Relaxed structures from a DFT study of the etch step (*Ge)(*Si)SiF2 + HF(g) → (*Si)SiF3 + *GeH (HF breaking the Si-Ge back bond; once the site has reacted with 1 F2) on Si0.5Ge0.5(100)-(2×1), with one F on each dimer atom

They can include metastable forms and reference structures, such as a clean host or a free molecule. Learned potentials proposed many of the starting structures, and made any amorphous part.

A slab (F10Ge28H16Si28), relaxed in r2SCAN+rVV10 with the first 32 atoms held:
82
Lattice="11.0667 0 0 0 11.0667 0 0 0 22.5" pbc="T T F"
H 3.598 0.842 6.015
H 9.121 0.841 6.005
H 4.704 1.916 6.021
H 10.257 1.954 6.036
H 0.807 3.582 6.037
H 6.372 3.599 6.016
H 1.93 4.685 6.029
H 7.483 4.721 6.046
H 9.133 6.326 6.044
H 3.584 6.371 6
H 4.724 7.489 6.036
H 10.237 7.505 6.044
H 0.831 9.102 6.049
H 6.342 9.119 6.042
H 1.928 10.234 6.016
H 7.467 10.225 6.018
Ge 2.767 0 6.959
Ge 8.3 0 6.959
Si 0 2.767 6.959
Ge 5.533 2.767 6.959
Ge 2.767 5.533 6.959
Si 8.3 5.533 6.959
Si 0 8.3 6.959
Si 5.533 8.3 6.959
Si 1.383 1.383 8.343
Ge 6.917 1.383 8.343
Si 4.15 4.15 8.343
Ge 9.683 4.15 8.343
Si 1.383 6.917 8.343
Si 6.917 6.917 8.343
Ge 4.15 9.683 8.343
Ge 9.683 9.683 8.343
Si 2.74 2.798 9.672
Si 0.037 5.519 9.701
Ge 5.532 5.533 9.725
Ge 2.745 8.285 9.741
Si 8.27 8.287 9.684
Si 5.542 11.065 9.71
Ge 0.001 0.042 9.77
Ge 8.333 2.738 9.786
Ge 4.135 1.401 11.025
Ge 9.656 6.887 11.027
Si 1.364 4.123 11.087
Si 6.936 4.157 11.066
Si 1.397 9.699 11.082
Ge 6.915 9.675 11.111
Si 9.71 1.401 11.228
Ge 4.152 6.923 11.208
Ge 5.559 2.809 12.434
Si 8.25 5.518 12.408
Ge 11.053 8.315 12.408
Si 2.775 11.065 12.388
Si 0.056 2.776 12.542
Ge 2.7 5.477 12.565
Si 5.547 8.342 12.57
Ge 8.329 11.034 12.6
Si 1.422 1.295 13.825
Si 6.96 6.911 13.805
Si 4.116 9.755 13.832
Ge 6.802 1.348 13.941
Ge 4.166 4.111 13.943
Ge 9.71 4.263 13.851
Ge 1.315 6.946 13.947
Si 9.775 9.649 13.927
Ge 3.247 2.172 15.115
Ge 8.803 7.794 15.087
Ge 2.258 8.888 15.068
Si 0.501 10.609 15.098
Si 4.979 0.417 15.155
Ge 8.461 2.635 15.168
Si 5.54 5.625 15.152
Si 10.552 6.058 15.175
F 9.72 1.396 15.322
F 4.59 6.617 15.949
F 6.411 4.807 16.199
F 0.294 10.895 16.647
F 5.363 11.062 16.64
F 2.757 2.588 16.733
F 10.883 5.623 16.668
F 8.26 8.203 16.692
F 2.672 8.573 16.729
F 8.221 2.967 16.835

A slab (F11Ge28H17Si28), relaxed in r2SCAN+rVV10 with the first 32 atoms held:
84
Lattice="11.0667 0 0 0 11.0667 0 0 0 25" pbc="T T F"
H 3.598 0.842 6.015
H 9.121 0.841 6.005
H 4.704 1.916 6.021
H 10.257 1.954 6.036
H 0.807 3.582 6.037
H 6.372 3.599 6.016
H 1.93 4.685 6.029
H 7.483 4.721 6.046
H 9.133 6.326 6.044
H 3.584 6.371 6
H 4.724 7.489 6.036
H 10.237 7.505 6.044
H 0.831 9.102 6.049
H 6.342 9.119 6.042
H 1.928 10.234 6.016
H 7.467 10.225 6.018
Ge 2.767 0 6.959
Ge 8.3 0 6.959
Si 0 2.767 6.959
Ge 5.533 2.767 6.959
Ge 2.767 5.533 6.959
Si 8.3 5.533 6.959
Si 0 8.3 6.959
Si 5.533 8.3 6.959
Si 1.383 1.383 8.343
Ge 6.917 1.383 8.343
Si 4.15 4.15 8.343
Ge 9.683 4.15 8.343
Si 1.383 6.917 8.343
Si 6.917 6.917 8.343
Ge 4.15 9.683 8.343
Ge 9.683 9.683 8.343
Si 2.739 2.799 9.673
Si 0.037 5.52 9.701
Ge 5.53 5.533 9.726
Ge 2.744 8.285 9.741
Si 8.272 8.286 9.685
Si 5.542 11.065 9.709
Ge 0.002 0.041 9.772
Ge 8.335 2.738 9.782
Ge 4.137 1.404 11.025
Ge 9.661 6.891 11.03
Si 1.366 4.126 11.09
Si 6.94 4.157 11.06
Si 1.395 9.694 11.085
Ge 6.913 9.673 11.108
Si 9.711 1.404 11.226
Ge 4.141 6.916 11.211
Ge 5.561 2.817 12.43
Si 8.255 5.516 12.402
Ge 11.061 8.309 12.422
Si 2.778 11.061 12.384
Si 0.054 2.782 12.543
Ge 2.688 5.479 12.584
Si 5.542 8.336 12.561
Ge 8.331 11.034 12.592
Si 1.415 1.289 13.818
Si 6.957 6.906 13.789
Si 4.111 9.741 13.828
Ge 6.804 1.348 13.929
Ge 4.172 4.119 13.946
Ge 9.709 4.269 13.857
Si 9.773 9.654 13.923
Ge 1.301 6.936 13.984
Si 4.994 0.395 15.144
Ge 3.271 2.148 15.066
Ge 8.785 7.806 15.072
Ge 2.257 8.882 15.08
Si 0.502 10.604 15.098
Ge 8.454 2.638 15.162
Si 5.531 5.652 15.157
Si 10.519 6.067 15.203
F 9.717 1.408 15.342
F 4.605 6.699 15.908
F 6.371 4.853 16.242
F 2.253 4.992 16.166
H 2.349 4.168 16.621
F 0.299 10.906 16.646
F 5.366 11.063 16.638
F 2.764 2.594 16.722
F 10.705 5.659 16.726
F 8.224 8.222 16.67
F 2.683 8.618 16.746
F 8.184 2.978 16.824

A slab (F11Ge28H17Si28), relaxed in r2SCAN+rVV10 with the first 32 atoms held:
84
Lattice="11.0667 0 0 0 11.0667 0 0 0 25" pbc="T T F"
H 3.598 0.842 6.015
H 9.121 0.841 6.005
H 4.704 1.916 6.021
H 10.257 1.954 6.036
H 0.807 3.582 6.037
H 6.372 3.599 6.016
H 1.93 4.685 6.029
H 7.483 4.721 6.046
H 9.133 6.326 6.044
H 3.584 6.371 6
H 4.724 7.489 6.036
H 10.237 7.505 6.044
H 0.831 9.102 6.049
H 6.342 9.119 6.042
H 1.928 10.234 6.016
H 7.467 10.225 6.018
Ge 2.767 0 6.959
Ge 8.3 0 6.959
Si 0 2.767 6.959
Ge 5.533 2.767 6.959
Ge 2.767 5.533 6.959
Si 8.3 5.533 6.959
Si 0 8.3 6.959
Si 5.533 8.3 6.959
Si 1.383 1.383 8.343
Ge 6.917 1.383 8.343
Si 4.15 4.15 8.343
Ge 9.683 4.15 8.343
Si 1.383 6.917 8.343
Si 6.917 6.917 8.343
Ge 4.15 9.683 8.343
Ge 9.683 9.683 8.343
Si 5.543 0.001 9.709
Si 2.742 2.798 9.673
Si 0.041 5.517 9.703
Ge 5.533 5.531 9.726
Ge 2.745 8.283 9.737
Si 8.271 8.286 9.685
Ge 11.064 0.044 9.77
Ge 8.328 2.74 9.786
Ge 4.141 1.405 11.028
Ge 9.654 6.881 11.026
Si 1.373 4.123 11.093
Si 6.933 4.157 11.074
Si 1.394 9.695 11.072
Ge 6.918 9.682 11.107
Si 9.704 1.403 11.227
Ge 4.152 6.924 11.205
Si 8.245 5.521 12.416
Ge 11.052 8.314 12.401
Si 2.775 11.059 12.373
Si 0.047 2.782 12.537
Ge 5.557 2.811 12.452
Ge 2.714 5.477 12.576
Si 5.542 8.353 12.556
Ge 8.326 11.038 12.606
Si 1.404 1.279 13.797
Si 6.94 6.926 13.791
Si 4.113 9.756 13.823
Ge 9.701 4.256 13.861
Ge 1.31 6.944 13.939
Si 9.775 9.643 13.921
Ge 6.806 1.353 13.963
Ge 4.177 4.124 13.98
Ge 3.226 2.154 15.065
Ge 8.793 7.792 15.074
Ge 2.26 8.879 15.06
Si 0.5 10.601 15.093
Si 4.97 0.416 15.153
F 9.748 1.365 15.228
Ge 8.481 2.618 15.197
Si 5.666 5.543 15.186
Si 10.545 6.06 15.169
F 6.804 4.687 15.908
F 4.874 6.419 16.236
F 0.301 10.904 16.64
F 5.312 0.006 16.651
F 2.651 2.514 16.712
F 10.885 5.634 16.664
F 8.259 8.203 16.682
F 2.716 8.525 16.704
F 8.355 2.834 16.893
F 4.826 3.657 17.264
H 3.961 3.312 17.391

A slab (F11Ge28H17Si28), relaxed in r2SCAN+rVV10 with the first 32 atoms held:
84
Lattice="11.0667 0 0 0 11.0667 0 0 0 25" pbc="T T F"
H 3.598 0.842 6.015
H 9.121 0.841 6.005
H 4.704 1.916 6.021
H 10.257 1.954 6.036
H 0.807 3.582 6.037
H 6.372 3.599 6.016
H 1.93 4.685 6.029
H 7.483 4.721 6.046
H 9.133 6.326 6.044
H 3.584 6.371 6
H 4.724 7.489 6.036
H 10.237 7.505 6.044
H 0.831 9.102 6.049
H 6.342 9.119 6.042
H 1.928 10.234 6.016
H 7.467 10.225 6.018
Ge 2.767 0 6.959
Ge 8.3 0 6.959
Si 0 2.767 6.959
Ge 5.533 2.767 6.959
Ge 2.767 5.533 6.959
Si 8.3 5.533 6.959
Si 0 8.3 6.959
Si 5.533 8.3 6.959
Si 1.383 1.383 8.343
Ge 6.917 1.383 8.343
Si 4.15 4.15 8.343
Ge 9.683 4.15 8.343
Si 1.383 6.917 8.343
Si 6.917 6.917 8.343
Ge 4.15 9.683 8.343
Ge 9.683 9.683 8.343
Si 2.74 2.799 9.672
Si 0.037 5.521 9.701
Ge 5.529 5.534 9.726
Ge 2.744 8.285 9.742
Si 8.271 8.286 9.684
Si 5.542 11.065 9.709
Ge 0.003 0.04 9.772
Ge 8.334 2.738 9.782
Ge 4.138 1.404 11.025
Ge 9.661 6.893 11.028
Si 1.367 4.127 11.088
Si 6.939 4.158 11.06
Si 1.395 9.695 11.085
Ge 6.913 9.672 11.109
Si 9.711 1.403 11.225
Ge 4.141 6.917 11.212
Ge 5.56 2.818 12.431
Si 8.255 5.516 12.399
Ge 11.06 8.31 12.423
Si 2.779 11.062 12.385
Si 0.056 2.782 12.54
Ge 2.688 5.478 12.583
Si 5.544 8.335 12.564
Ge 8.331 11.034 12.593
Si 1.412 1.288 13.816
Ge 9.713 4.27 13.849
Si 6.96 6.901 13.791
Si 4.111 9.742 13.831
Ge 6.804 1.349 13.928
Ge 4.172 4.119 13.948
Si 9.77 9.653 13.925
Ge 1.301 6.937 13.982
Si 4.992 0.399 15.146
Ge 3.264 2.15 15.066
Ge 8.785 7.803 15.074
Ge 2.255 8.884 15.079
Si 0.499 10.604 15.098
Ge 8.455 2.644 15.153
Si 5.512 5.67 15.16
Si 10.52 6.066 15.2
F 9.71 1.415 15.367
F 4.569 6.748 15.845
F 2.303 5.014 16.186
F 6.312 4.905 16.296
F 5.369 -0.001 16.638
H 2.365 4.184 16.637
F 0.3 10.905 16.647
F 2.752 2.595 16.719
F 10.722 5.651 16.72
F 8.226 8.215 16.673
F 2.672 8.624 16.748
F 8.163 3.025 16.803

A slab (F11Ge28H17Si28), relaxed in r2SCAN+rVV10 with the first 32 atoms held:
84
Lattice="11.0667 0 0 0 11.0667 0 0 0 25" pbc="T T F"
H 3.598 0.842 6.015
H 9.121 0.841 6.005
H 4.704 1.916 6.021
H 10.257 1.954 6.036
H 0.807 3.582 6.037
H 6.372 3.599 6.016
H 1.93 4.685 6.029
H 7.483 4.721 6.046
H 9.133 6.326 6.044
H 3.584 6.371 6
H 4.724 7.489 6.036
H 10.237 7.505 6.044
H 0.831 9.102 6.049
H 6.342 9.119 6.042
H 1.928 10.234 6.016
H 7.467 10.225 6.018
Ge 2.767 0 6.959
Ge 8.3 0 6.959
Si 0 2.767 6.959
Ge 5.533 2.767 6.959
Ge 2.767 5.533 6.959
Si 8.3 5.533 6.959
Si 0 8.3 6.959
Si 5.533 8.3 6.959
Si 1.383 1.383 8.343
Ge 6.917 1.383 8.343
Si 4.15 4.15 8.343
Ge 9.683 4.15 8.343
Si 1.383 6.917 8.343
Si 6.917 6.917 8.343
Ge 4.15 9.683 8.343
Ge 9.683 9.683 8.343
Si 2.732 2.805 9.664
Si 0.023 5.528 9.726
Ge 5.537 5.533 9.725
Ge 2.755 8.281 9.745
Si 8.269 8.282 9.686
Si 5.544 11.052 9.693
Ge 0.004 0.039 9.766
Ge 8.334 2.748 9.785
Ge 4.103 1.359 10.976
Si 1.396 4.15 11.103
Si 6.919 4.145 11.074
Ge 9.604 6.877 11.076
Si 1.391 9.686 11.075
Ge 6.924 9.68 11.101
Si 9.722 1.412 11.214
Ge 4.186 6.938 11.217
Ge 5.536 2.727 12.352
Ge 11.053 8.312 12.411
Si 2.754 11.061 12.385
Si 0.068 2.793 12.525
Si 8.182 5.496 12.486
Ge 2.758 5.5 12.595
Si 5.571 8.37 12.586
Ge 8.346 11.038 12.577
Si 1.427 1.327 13.823
Ge 9.723 4.252 13.843
Si 4.117 9.778 13.832
Ge 6.8 1.33 13.889
Ge 4.197 4.014 13.879
Ge 1.339 6.959 13.948
Si 6.974 6.988 13.903
Si 9.818 9.705 13.92
H 5.309 4.679 14.697
Ge 3.259 2.164 15.112
Ge 8.336 2.733 15.116
Ge 8.904 7.843 15.059
Ge 2.257 8.915 15.067
Si 0.523 10.655 15.102
Si 4.993 0.429 15.156
Si 10.581 6.055 15.154
F 4.13 6.554 15.598
F 9.452 1.601 15.848
Si 5.669 6.866 15.847
F 5.667 8.38 16.301
F 7.589 3.55 16.445
F 0.287 10.96 16.641
F 5.387 0.07 16.651
F 2.764 2.608 16.72
F 10.886 5.63 16.655
F 8.412 8.158 16.707
F 2.656 8.628 16.739
F 6.163 5.954 17.015

A slab (F11Ge28H17Si28), relaxed in r2SCAN+rVV10 with the first 32 atoms held:
84
Lattice="11.0667 0 0 0 11.0667 0 0 0 25" pbc="T T F"
H 3.598 0.842 6.015
H 9.121 0.841 6.006
H 4.704 1.916 6.021
H 10.257 1.954 6.036
H 0.807 3.582 6.037
H 6.372 3.599 6.017
H 1.93 4.685 6.029
H 7.483 4.721 6.046
H 9.133 6.326 6.044
H 3.584 6.371 6
H 4.724 7.488 6.036
H 10.237 7.505 6.044
H 0.831 9.102 6.049
H 6.342 9.119 6.042
H 1.928 10.234 6.017
H 7.467 10.225 6.018
Ge 2.767 0 6.959
Ge 8.3 0 6.959
Si 0 2.767 6.959
Ge 5.533 2.767 6.959
Ge 2.767 5.533 6.959
Si 8.3 5.533 6.959
Si 0 8.3 6.959
Si 5.533 8.3 6.959
Si 1.383 1.383 8.343
Ge 6.917 1.383 8.343
Si 4.15 4.15 8.343
Ge 9.683 4.15 8.343
Si 1.383 6.917 8.343
Si 6.917 6.917 8.343
Ge 4.15 9.683 8.343
Ge 9.683 9.683 8.343
Si 2.732 2.805 9.664
Si 0.023 5.528 9.726
Ge 5.536 5.533 9.725
Ge 2.755 8.281 9.745
Si 8.269 8.283 9.686
Si 5.544 11.051 9.693
Ge 0.004 0.039 9.766
Ge 8.334 2.748 9.785
Ge 4.102 1.358 10.975
Si 1.395 4.149 11.104
Si 6.918 4.145 11.074
Ge 9.604 6.877 11.075
Si 1.39 9.686 11.075
Ge 6.924 9.68 11.101
Si 9.722 1.412 11.215
Ge 4.185 6.938 11.217
Ge 5.536 2.726 12.351
Ge 11.053 8.311 12.411
Si 2.754 11.061 12.384
Si 0.066 2.794 12.527
Si 8.18 5.498 12.486
Ge 2.758 5.5 12.594
Si 5.57 8.371 12.584
Ge 8.346 11.038 12.578
Si 1.426 1.326 13.823
Ge 9.72 4.255 13.844
Si 4.115 9.778 13.83
Ge 6.798 1.33 13.888
Ge 4.196 4.012 13.876
Ge 1.339 6.959 13.948
Si 6.972 6.99 13.901
Si 9.818 9.705 13.92
H 5.311 4.675 14.692
Ge 3.259 2.163 15.112
Ge 8.347 2.72 15.115
Ge 8.902 7.845 15.06
Ge 2.255 8.915 15.066
Si 0.521 10.655 15.103
Si 4.993 0.427 15.155
Si 10.58 6.057 15.154
F 4.127 6.546 15.597
F 9.485 1.569 15.785
Si 5.668 6.853 15.843
F 5.669 8.359 16.318
F 7.641 3.491 16.491
F 5.391 0.063 16.648
F 0.292 10.953 16.645
F 2.763 2.61 16.719
F 10.886 5.629 16.654
F 8.417 8.162 16.709
F 2.658 8.626 16.736
F 6.169 5.919 16.992
